Relaxed structures from a DFT study of interstitial O near the interface of amorphous HfO2 on amorphous InGaZn4O7

They can include metastable forms and reference structures, such as a clean host or a free molecule. Learned potentials proposed many of the starting structures, and made any amorphous part.

A periodic cell (Ga11Hf40In11O158Zn44, charge -2), relaxed in HSE06:
264
Lattice="11 0 0 0 11 0 0 0 26.5684" pbc="T T T"
O 4.366 8.688 0.127
O 2.951 6.584 0.584
O 0.073 7.266 0.684
In 1.561 2.598 0.803
O 6.773 9.055 0.898
O 9.706 9.617 0.994
Zn 0.168 10.9 1.025
Zn 7.36 7.194 1.168
Zn 5.908 1.856 1.323
O 6.154 5.642 1.3
Zn 2.801 8.443 1.345
O 1.364 4.552 1.388
O 5.148 0.042 1.592
O 1.812 10.023 1.598
In 7.952 10.608 1.576
Zn 4.386 6.132 1.892
O 10.919 1.691 2.009
Zn 3.301 0.105 2.193
Zn 10.204 8.034 2.249
O 7.846 1.485 2.382
O 2.67 1.941 2.445
Zn 5.537 9.204 2.483
O 5.467 3.259 2.567
O 8.928 4.178 2.675
Zn 6.946 4.438 2.654
Ga 9.348 2.417 2.757
O 8.464 7.297 2.822
O 4.227 7.885 2.844
Zn 1.506 5.21 3.146
O 3.492 5.481 3.577
O 7.062 9.973 3.578
Zn 1.03 1.901 3.697
In 3.79 3.276 3.69
O 0.151 6.49 3.726
O 10.305 9.176 3.983
O 3.998 10.636 4.049
In 9.08 5.732 4.13
Zn 5.815 0.28 4.35
O 1.777 3.581 4.403
Zn 8.233 8.701 4.441
O 10.016 1.911 4.493
Ga 3.685 7.122 4.528
O 7.121 4.919 4.592
O 2.221 8.367 4.622
Zn 10.18 10.975 4.724
Ga 0.444 7.943 4.814
O 5.046 2.119 5.012
O 1.309 0.336 5.091
Ga 2.757 10.053 5.186
Zn 6.412 3.393 5.452
O 8.308 7.216 5.691
O 5.08 7.425 5.679
Zn 1.058 4.699 5.878
O 10.057 4.966 5.875
Zn 9.604 3.065 6.088
Zn 6.56 6.179 6.059
O 8.942 10.46 6.119
O 2.368 6.083 6.293
O 6.062 10.866 6.359
O 0.105 7.938 6.608
Ga 1.231 1.348 6.657
Zn 4.71 1.302 6.726
O 7.81 2.444 6.714
Zn 5.4 9.013 6.754
O 0.497 2.985 6.899
O 5.438 4.561 6.855
O 3.339 9.527 6.889
Ga 7.712 0.534 6.965
In 9.502 6.571 7.339
O 2.9 1.136 7.414
Zn 3.755 5.294 7.4
Zn 10.186 9.576 7.373
Zn 2.004 7.621 7.574
O 0.209 0.255 7.732
O 7.705 5.533 8.008
O 5.346 2.027 8.412
In 6.659 3.67 8.384
O 6.393 8.348 8.353
Ga 2.698 10.437 8.474
Zn 0.712 3.882 8.689
O 10.758 5.576 8.733
O 7.831 0.27 8.758
O 2.686 4.109 8.793
O 3.562 6.876 8.81
O 9.426 8.391 8.761
O 1.527 9.045 8.872
Zn 3.393 2.333 9.157
Ga 0.31 0.901 9.462
Zn 4.684 8.333 9.462
In 6.812 6.473 9.624
O 4.232 10.215 9.591
Zn 5.676 0.667 9.756
O 10.762 2.583 9.778
In 7.72 9.371 9.8
O 2.105 0.74 9.85
O 5.448 4.879 9.985
In 3.401 5.458 10.343
In 10.979 8.913 10.301
Zn 8.302 1.317 10.446
O 7.448 3.102 10.356
O 10.221 10.854 10.439
Ga 10.339 5.899 10.465
O 4.283 1.937 10.888
O 8.498 6.111 10.872
O 6.07 7.972 10.868
O 0.538 7.115 11.109
O 6.917 10.964 11.078
Zn 5.645 3.307 11.295
O 8.96 8.879 11.485
In 3.376 10.866 11.507
Zn 8.456 4.256 11.608
Zn 10.795 2.611 11.735
O 10.473 4.534 11.709
O 2.472 4.397 11.863
O 3.751 6.844 12.026
O 1.661 9.699 11.963
O 9.128 1.552 12.297
Zn 2.063 7.835 12.276
Zn 9.521 10.587 12.306
Zn 2.799 2.558 12.36
Zn 8.361 7.399 12.556
Ga 5.184 7.896 12.635
O 4.773 9.713 12.653
O 1.039 1.798 12.901
Zn 6.491 10.701 12.959
O 5.154 3.889 13.081
Zn 0.343 5.456 13.209
O 3.657 0.973 13.288
Zn 3.518 5.122 13.33
O 6.618 6.968 13.369
O 8.164 4.053 13.494
Zn 1.192 10.622 13.729
O 6.632 1.53 13.783
Ga 8.342 2.244 13.888
Zn 6.466 5.019 13.923
O 9.617 6.615 13.872
O 1.459 6.924 13.858
O 10.273 9.867 13.934
O 7.341 9.529 14.266
Zn 10.857 8.035 14.427
Hf 4.816 2.141 14.534
O 2.879 3.086 14.637
O 10.85 4.173 14.644
O 4.63 8.078 14.697
Zn 4.128 10.064 14.673
Hf 0.939 2.445 14.91
O 2.297 9.43 14.917
O 3.451 5.6 15.132
O 9.53 1.593 15.174
Hf 9.245 5.225 15.376
O 1.121 0.589 15.477
O 7.243 5.849 15.543
Hf 6.58 7.829 15.515
Hf 8.876 10.204 15.486
Hf 2.662 7.395 15.653
O 4.769 0.598 15.865
O 5.172 3.579 15.893
O 8.132 3.708 16.126
O 0.705 7.841 16.199
O 8.572 8.294 16.181
O 7.66 0.465 16.512
Hf 3.222 4.248 16.627
O 1.531 3.083 16.736
O 10.387 9.914 16.765
O 6.063 9.265 16.927
Hf 1.462 10.109 16.899
O 5.503 6.692 16.995
O 9.77 5.994 17.108
Hf 8.725 2.119 17.192
O 3.103 8.693 17.183
Hf 6.472 4.687 17.27
O 2.419 5.962 17.389
Hf 5.88 0.214 17.598
Hf 10.238 7.931 17.605
O 1.846 0.649 18.086
O 10.136 3.469 18.078
O 7.084 2.719 18.179
O 4.607 4.291 18.226
Hf 4.785 8.127 18.194
O 10.048 0.992 18.325
Hf 0.794 2.256 18.544
O 7.614 5.542 18.587
O 0.743 9.07 18.645
O 4.667 10.105 18.84
O 7.346 0.239 19.062
O 2.16 3.808 19.053
O 8.992 8.708 19.121
O 5.014 1.594 19.169
Hf 9.457 5.07 19.201
O 0.179 6.576 19.186
Hf 2.061 5.848 19.432
O 3.73 6.982 19.503
Hf 9.199 10.729 19.656
O 5.983 7.887 19.851
Hf 4.045 3.32 19.958
Hf 7.021 2.053 20.261
O 8.449 3.589 20.314
Hf 4.267 0.085 20.513
O 0.415 2.045 20.545
Hf 7.771 7.936 20.596
Hf 0.98 8.958 20.58
O 2.319 10.45 20.697
O 8.768 1.194 20.911
O 10.628 4.598 20.907
O 8.86 6.356 20.871
O 3.2 1.805 21.042
O 5.736 3.477 21.027
O 3.193 4.894 21.101
O 10.721 10.47 21.073
O 2.286 7.644 21.27
Hf 4.528 7.436 21.45
O 6.002 0.647 21.476
O 8.261 9.706 21.459
Hf 9.786 2.809 21.626
O 4.694 9.505 21.767
Hf 1.482 0.927 21.888
O 10.734 7.982 22.119
O 5.554 5.873 22.172
Hf 10.114 5.886 22.412
O 6.693 8.06 22.377
O 1.14 5.805 22.633
O 7.697 2.68 22.709
Hf 6.472 10.147 22.766
O 1.519 3.038 22.908
Hf 6.356 4.242 22.893
Hf 2.681 4.575 23.029
O 1.247 9.793 22.992
Hf 9.895 10.017 23.007
O 10.731 1.157 23.087
O 10.091 3.951 23.321
O 3.647 7.414 23.324
Hf 1.56 7.687 23.338
O 8.139 5.67 23.425
O 8.186 0.013 23.644
O 2.595 0.845 23.649
O 4.496 3.569 23.583
O 8.84 8.477 23.999
O 5.633 0.69 24.278
Hf 7.181 7.284 24.255
Hf 0.276 2.601 24.581
O 5.987 9.034 24.586
Hf 7.62 1.657 24.65
O 0.029 6.909 24.676
Hf 3.982 1.968 24.822
O 2.516 5.749 24.809
Hf 1.789 10.511 24.932
O 7.07 3.729 24.96
Zn 8.968 4.335 24.971
O 10.735 9.886 24.961
O 5.622 6.196 25.13
O 2.216 8.554 25.148
O 9.376 2.198 25.275
O 2.26 3.014 25.433
Hf 3.925 7.265 25.355
O 10.858 4.286 25.766
Hf 9.922 8.223 25.772
O 3.57 0.173 25.879
O 0.817 1.015 26.046
O 8.279 7.043 26.028
Hf 5.454 10.309 26.113
Zn 5.82 4.513 26.242
Hf 1.092 5.784 26.321
O 7.118 0.613 26.413
O 4.961 2.746 26.38

A periodic cell (Ga11Hf40In11O158Zn44, charge -2), relaxed in HSE06:
264
Lattice="11 0 0 0 11 0 0 0 26.5684" pbc="T T T"
O 4.346 8.635 0.168
O 2.877 6.542 0.64
O 10.935 7.185 0.608
In 1.548 2.577 0.749
O 6.751 9.005 0.912
O 9.675 9.571 0.952
Zn 0.133 10.857 1.029
Zn 7.326 7.133 1.119
Zn 5.901 1.796 1.331
O 6.128 5.585 1.319
O 1.323 4.502 1.389
Zn 2.785 8.407 1.416
O 1.79 9.996 1.58
In 7.94 10.556 1.586
O 5.139 10.989 1.58
Zn 4.378 6.108 1.919
O 10.908 1.655 1.981
Zn 3.29 0.083 2.16
Zn 10.151 8.01 2.203
O 7.846 1.446 2.362
O 2.658 1.923 2.394
Zn 5.512 9.161 2.508
O 5.482 3.198 2.577
Ga 9.342 2.388 2.737
O 8.929 4.149 2.651
Zn 6.946 4.399 2.658
O 8.43 7.261 2.792
O 4.195 7.845 2.879
Zn 1.505 5.183 3.14
O 3.483 5.43 3.572
O 7.041 9.947 3.577
Zn 1.022 1.874 3.663
In 3.786 3.235 3.669
O 0.149 6.493 3.672
O 10.271 9.171 3.947
O 3.977 10.636 4.027
In 9.082 5.714 4.103
Zn 5.796 0.263 4.349
O 1.772 3.546 4.385
Zn 8.22 8.681 4.428
O 10.012 1.9 4.475
O 7.138 4.894 4.585
Ga 3.627 7.056 4.589
O 2.196 8.37 4.594
Zn 10.165 10.964 4.719
Ga 0.42 7.946 4.775
O 5.04 2.102 5.01
O 1.294 0.326 5.077
Ga 2.745 10.045 5.168
Zn 6.412 3.372 5.44
O 8.317 7.2 5.669
O 5.076 7.402 5.678
O 10.081 4.97 5.846
Zn 1.081 4.695 5.853
Zn 6.569 6.168 6.042
Zn 9.612 3.069 6.068
O 8.937 10.441 6.116
O 2.423 6.109 6.191
O 6.052 10.851 6.35
Ga 1.226 1.354 6.636
O 0.117 7.935 6.58
Zn 4.715 1.3 6.728
O 7.819 2.435 6.698
Zn 5.399 8.99 6.75
O 5.449 4.554 6.829
O 0.511 3.002 6.883
O 3.319 9.497 6.873
Ga 7.709 0.523 6.951
In 9.511 6.575 7.324
O 2.897 1.117 7.383
Zn 3.777 5.314 7.36
Zn 10.214 9.584 7.372
Zn 2.043 7.694 7.513
O 0.159 0.312 7.713
O 7.712 5.543 7.992
O 5.34 2.044 8.407
In 6.666 3.682 8.37
O 6.394 8.348 8.352
Ga 2.706 10.456 8.468
Zn 0.721 3.895 8.676
O 2.7 4.126 8.726
O 10.739 5.566 8.726
O 3.558 6.915 8.749
O 9.425 8.402 8.744
O 7.769 0.282 8.75
O 1.489 9.099 8.826
Zn 3.399 2.353 9.148
Ga 0.308 0.933 9.451
Zn 4.7 8.343 9.478
In 6.834 6.481 9.621
O 4.236 10.227 9.577
Zn 5.708 0.659 9.729
O 2.107 0.778 9.824
O 10.804 2.62 9.814
In 7.726 9.376 9.802
O 5.45 4.898 9.942
O 7.468 3.134 10.345
In 3.401 5.491 10.271
In 10.969 8.946 10.291
Zn 8.321 1.352 10.428
O 10.175 10.886 10.386
Ga 10.341 5.91 10.462
O 4.296 1.929 10.878
O 8.501 6.121 10.888
O 6.108 7.991 10.874
O 0.56 7.138 11.041
O 6.955 10.988 11.088
Zn 5.667 3.323 11.267
O 8.967 8.873 11.486
In 3.379 10.908 11.508
Zn 8.457 4.281 11.658
Zn 10.861 2.669 11.775
O 2.527 4.393 11.778
O 10.486 4.585 11.752
O 3.756 6.918 11.935
O 1.637 9.785 11.918
Zn 2.072 7.918 12.185
O 9.169 1.616 12.275
Zn 9.48 10.623 12.251
Zn 2.891 2.589 12.354
Zn 8.321 7.408 12.592
Ga 5.189 7.926 12.642
O 4.763 9.739 12.616
O 1.109 1.896 12.983
O 5.191 3.895 13.035
Zn 6.47 10.714 12.95
Zn 3.6 5.17 13.19
Zn 0.286 5.588 13.237
O 3.732 1.021 13.331
O 6.57 6.957 13.417
O 8.172 4.08 13.549
Zn 1.121 10.846 13.738
O 6.645 1.537 13.771
O 1.421 7.079 13.769
Ga 8.348 2.268 13.853
O 9.614 6.683 13.921
O 10.259 9.995 13.88
Zn 6.454 4.987 14.067
O 7.318 9.545 14.265
Zn 10.852 8.181 14.388
Hf 4.891 2.185 14.585
O 3.032 3.196 14.66
O 10.896 4.269 14.706
O 4.617 8.208 14.714
Zn 4.091 10.173 14.677
O 3.442 5.756 14.924
O 2.208 9.641 14.888
Hf 1.147 2.685 14.994
O 9.361 1.538 15.202
Hf 8.832 10.308 15.438
Hf 9.311 5.33 15.496
Hf 2.642 7.557 15.529
O 1.096 0.851 15.57
O 7.342 5.916 15.614
Hf 6.57 7.854 15.577
O 5.346 3.797 15.786
O 4.796 0.661 15.935
O 0.675 7.768 16.146
O 8.241 3.795 16.243
O 8.563 8.364 16.194
O 7.597 0.432 16.593
Hf 3.419 4.568 16.574
O 10.429 9.968 16.58
O 1.721 3.415 16.831
Hf 1.479 10.322 16.928
O 5.54 6.601 17.032
O 5.963 9.144 17.009
O 3.042 8.922 17.125
Hf 8.716 2.099 17.215
O 2.916 6.384 17.224
O 9.83 6.064 17.284
Hf 6.56 4.713 17.353
Hf 10.247 8.078 17.527
Hf 5.827 0.037 17.661
O 1.935 0.852 18.107
O 10.154 3.514 18.137
O 4.657 4.221 18.225
Hf 4.442 7.83 18.203
O 10.084 1.021 18.293
O 7.16 2.806 18.278
Hf 0.859 2.431 18.572
O 0.586 9.354 18.593
O 7.615 5.675 18.725
O 4.609 9.934 18.916
O 8.945 8.725 19.048
O 7.36 0.235 19.08
O 5.03 1.539 19.205
Hf 9.444 5.114 19.259
O 2.114 3.939 19.363
O 0.397 6.911 19.472
Hf 9.253 10.727 19.622
O 3.603 6.733 19.719
O 5.846 7.744 19.816
Hf 4.041 3.296 19.985
Hf 7.038 2.016 20.287
O 8.5 3.641 20.401
Hf 1.806 5.726 20.382
Hf 7.699 7.892 20.434
Hf 4.241 0.012 20.512
O 0.427 2.003 20.529
Hf 0.928 8.827 20.482
O 2.291 10.366 20.667
O 8.821 1.195 20.885
O 10.757 4.691 20.866
O 3.189 1.748 21.047
O 5.761 3.476 21.039
O 8.876 6.406 20.951
O 10.729 10.371 21.066
O 3.379 4.749 21.446
O 2.325 7.695 21.396
O 8.243 9.65 21.381
O 6.008 0.602 21.476
Hf 4.572 7.401 21.528
Hf 9.86 2.793 21.608
O 4.665 9.468 21.807
Hf 1.479 0.83 21.866
O 10.783 7.943 22.142
O 6.663 8.052 22.259
O 1.247 5.755 22.493
O 5.692 5.92 22.509
Hf 10.077 5.933 22.525
O 7.713 2.587 22.721
Hf 6.488 10.091 22.723
O 1.44 2.971 22.855
Hf 6.365 4.117 22.927
O 1.262 9.756 23.042
Hf 9.873 9.915 22.96
O 10.703 1.091 23.053
O 10.121 3.928 23.301
Hf 2.685 4.383 23.292
O 3.674 7.436 23.422
Hf 1.586 7.669 23.37
O 8.184 5.55 23.475
O 4.522 3.441 23.632
O 8.187 10.917 23.635
O 2.545 0.816 23.677
O 8.789 8.322 23.868
Hf 7.03 7.141 24.108
O 5.64 0.626 24.282
Hf 0.259 2.51 24.54
Hf 7.634 1.562 24.642
O 10.938 6.781 24.558
O 6 8.96 24.563
Hf 4.011 1.819 24.844
O 2.422 5.754 24.831
O 10.656 9.808 24.929
O 7.041 3.626 24.982
Zn 8.96 4.25 24.969
Hf 1.744 10.444 24.95
O 5.552 6.137 25.232
O 2.125 8.483 25.223
O 9.374 2.143 25.263
O 2.272 3.026 25.318
Hf 3.882 7.216 25.431
Hf 9.81 8.128 25.678
O 10.861 4.197 25.767
O 3.568 0.061 25.869
O 8.158 7.003 25.94
O 0.819 0.988 26.035
Hf 5.479 10.206 26.113
Zn 5.788 4.431 26.269
O 7.122 0.536 26.403
O 4.898 2.676 26.418
Hf 1.024 5.734 26.353

A periodic cell (Ga11Hf40In11O158Zn44, charge +1, net moment 1 μB), relaxed in HSE06:
264
Lattice="11 0 0 0 11 0 0 0 26.5684" pbc="T T T"
O 4.336 8.645 0.145
O 10.914 7.159 0.577
O 2.89 6.521 0.659
In 1.54 2.549 0.797
O 6.731 9.002 0.932
O 9.691 9.55 0.908
Zn 0.153 10.837 1.05
Zn 7.32 7.143 1.14
O 6.147 5.582 1.325
Zn 5.898 1.815 1.409
O 1.317 4.491 1.425
O 5.149 0.007 1.548
Zn 2.816 8.403 1.473
O 1.817 9.993 1.577
In 7.955 10.539 1.587
O 10.902 1.638 1.983
Zn 4.403 6.079 1.963
Zn 3.306 0.088 2.176
Zn 10.162 7.984 2.205
O 7.836 1.461 2.297
O 2.657 1.914 2.433
Zn 5.515 9.184 2.549
O 5.447 3.244 2.597
Ga 9.332 2.392 2.731
O 8.923 4.154 2.661
Zn 6.945 4.403 2.685
O 8.431 7.27 2.795
O 4.211 7.838 2.881
Zn 1.492 5.187 3.177
O 3.469 5.44 3.599
O 7.056 9.976 3.585
Zn 1.009 1.878 3.685
In 3.766 3.244 3.713
O 0.139 6.516 3.658
O 10.275 9.182 3.933
O 4.009 10.603 4.019
In 9.078 5.721 4.112
Zn 5.804 0.275 4.384
O 1.756 3.551 4.41
Zn 8.226 8.687 4.429
O 9.993 1.902 4.47
O 7.134 4.902 4.608
Ga 3.626 7.06 4.609
O 2.202 8.371 4.601
Zn 10.168 10.969 4.706
Ga 0.421 7.961 4.774
O 5.038 2.106 5.029
O 1.306 0.333 5.081
Ga 2.755 10.05 5.167
Zn 6.398 3.389 5.462
O 8.315 7.208 5.676
O 5.077 7.411 5.687
Zn 1.083 4.698 5.886
O 10.084 4.977 5.851
Zn 9.606 3.077 6.066
Zn 6.562 6.175 6.055
O 8.939 10.452 6.108
O 2.422 6.107 6.239
O 6.049 10.878 6.378
Ga 1.226 1.359 6.64
O 0.116 7.942 6.58
O 7.81 2.447 6.721
Zn 5.407 9.009 6.728
Zn 4.709 1.332 6.757
Ga 7.722 0.537 6.939
O 0.497 3 6.905
O 5.429 4.551 6.873
O 3.329 9.521 6.878
In 9.509 6.571 7.318
Zn 10.209 9.582 7.342
O 2.894 1.15 7.401
Zn 3.767 5.323 7.432
Zn 2.028 7.68 7.531
O 0.184 0.284 7.716
O 7.707 5.533 8.002
O 6.4 8.357 8.338
In 6.667 3.675 8.385
O 5.307 2.058 8.475
Ga 2.706 10.469 8.46
O 7.757 0.287 8.746
Zn 0.677 3.9 8.691
O 10.739 5.597 8.739
O 9.431 8.412 8.742
O 2.654 4.156 8.838
O 3.545 6.909 8.812
O 1.53 9.083 8.858
Zn 3.369 2.367 9.172
Ga 0.305 0.923 9.444
Zn 4.689 8.367 9.418
Zn 5.802 0.571 9.59
In 6.804 6.479 9.601
O 4.256 10.264 9.575
O 2.102 0.771 9.828
O 10.76 2.599 9.809
In 7.75 9.37 9.789
O 5.409 4.925 10.007
In 10.965 8.937 10.251
O 7.442 3.131 10.383
In 3.348 5.506 10.362
O 10.191 10.881 10.409
Zn 8.326 1.355 10.46
Ga 10.337 5.934 10.473
O 6.103 8.016 10.833
O 8.487 6.135 10.88
O 4.132 2.096 10.986
O 0.563 7.155 11.083
O 6.951 10.998 11.074
Zn 5.627 3.344 11.272
O 8.976 8.895 11.486
In 3.407 10.984 11.483
Zn 8.475 4.283 11.627
O 10.482 4.575 11.726
Zn 10.835 2.65 11.756
O 2.379 4.57 12.015
O 3.769 6.923 12.029
O 1.686 9.831 11.97
Zn 2.076 7.964 12.196
O 9.183 1.589 12.319
Zn 9.534 10.604 12.282
Zn 2.811 2.679 12.4
Zn 8.365 7.405 12.539
Ga 5.232 7.976 12.537
O 4.789 9.769 12.619
Zn 6.519 10.742 12.931
O 1.086 1.903 12.994
O 5.166 3.966 13.093
Zn 0.607 5.438 13.115
Zn 3.642 5.286 13.33
O 3.733 1.005 13.355
O 6.587 7.035 13.389
O 8.213 4.107 13.547
Zn 1.165 10.77 13.717
O 6.697 1.574 13.772
O 1.472 7.092 13.806
Ga 8.405 2.287 13.89
O 9.588 6.696 13.89
Zn 6.508 5.06 13.954
O 10.268 9.959 13.953
O 7.305 9.591 14.296
Zn 10.832 8.091 14.394
Hf 4.91 2.179 14.523
Zn 4.128 10.23 14.587
O 2.97 3.106 14.732
O 10.968 4.302 14.653
O 4.609 8.209 14.747
O 2.292 9.616 14.909
Hf 0.981 2.555 14.995
O 9.559 1.736 15.239
O 3.327 5.705 15.156
Hf 9.296 5.278 15.33
Hf 2.686 7.636 15.491
Hf 6.596 7.886 15.483
Hf 8.862 10.271 15.484
O 1.068 0.703 15.551
O 7.261 5.924 15.569
O 4.817 0.704 15.918
O 5.278 3.697 15.87
O 8.17 3.831 16.237
O 0.729 7.913 16.195
O 8.558 8.361 16.163
O 7.644 0.557 16.499
Hf 3.375 4.246 16.511
O 1.645 3.225 16.843
O 10.347 9.971 16.785
Hf 1.411 10.217 16.924
O 5.473 6.729 17.009
O 6.042 9.282 16.98
O 9.77 6.032 17.107
Hf 8.735 2.181 17.247
O 3.059 8.809 17.188
Hf 6.542 4.8 17.328
O 2.582 6.187 17.42
Hf 5.896 0.269 17.621
Hf 10.226 7.968 17.58
O 1.874 0.714 18.132
O 10.164 3.54 18.139
Hf 4.73 8.219 18.114
O 4.598 4.321 18.218
O 10.085 1.054 18.347
O 7.143 2.907 18.279
Hf 0.815 2.321 18.591
O 2.941 6.545 18.612
O 7.611 5.823 18.717
O 0.648 9.153 18.677
O 4.779 10.103 18.926
O 7.42 0.371 19.011
O 8.845 8.69 19.001
O 5.05 1.642 19.19
Hf 9.469 5.152 19.205
O 0.121 6.606 19.246
O 2.076 3.875 19.379
Hf 9.231 10.691 19.63
O 5.585 7.546 19.861
Hf 4.063 3.395 19.989
Hf 7.081 2.097 20.298
O 8.521 3.666 20.393
Hf 1.551 5.588 20.373
Hf 7.624 7.788 20.361
Hf 4.314 0.138 20.551
O 0.433 2.052 20.577
Hf 1.102 8.942 20.556
O 2.374 10.465 20.691
O 8.826 1.178 20.901
O 10.732 4.7 20.903
O 2.538 7.526 20.934
O 8.834 6.43 20.999
O 3.248 1.839 21.074
O 5.785 3.548 21.056
O 10.753 10.398 21.055
O 3.412 4.955 21.312
O 8.22 9.594 21.305
O 6.064 0.647 21.469
Hf 9.823 2.791 21.651
Hf 4.614 7.441 21.717
O 4.684 9.519 21.818
Hf 1.519 0.929 21.891
O 10.899 7.915 22.052
O 6.641 8.038 22.217
O 1.266 5.793 22.473
Hf 10.031 5.964 22.597
O 7.76 2.611 22.7
O 5.661 5.943 22.657
Hf 6.521 10.101 22.712
O 1.548 3.045 22.886
Hf 9.874 9.903 22.916
Hf 6.415 4.12 22.971
O 1.382 9.688 22.981
O 10.763 1.126 23.053
Hf 2.777 4.48 23.23
O 10.162 3.96 23.31
O 3.572 7.462 23.435
Hf 1.52 7.654 23.437
O 8.159 5.523 23.503
O 4.538 3.462 23.622
O 8.227 10.915 23.584
O 2.54 0.847 23.687
O 8.842 8.255 23.777
Hf 7.034 7.148 24.142
O 5.669 0.638 24.257
O 10.917 6.765 24.529
O 6.042 8.975 24.523
Hf 0.329 2.52 24.563
Hf 7.659 1.53 24.671
O 2.408 5.723 24.83
O 10.682 9.775 24.828
Hf 4.03 1.845 24.868
Hf 1.78 10.443 24.944
O 7.063 3.598 24.988
Zn 8.993 4.19 24.998
O 9.416 2.131 25.228
O 5.542 6.166 25.277
O 2.059 8.448 25.265
O 2.3 2.989 25.413
Hf 3.849 7.199 25.491
Hf 9.817 8.149 25.684
O 3.589 0.049 25.829
O 10.874 4.176 25.789
O 8.145 7.07 25.931
O 0.823 0.943 26.02
Hf 5.5 10.205 26.117
O 7.201 0.446 26.348
Zn 5.82 4.431 26.295
O 4.978 2.648 26.417
Hf 1.036 5.697 26.399
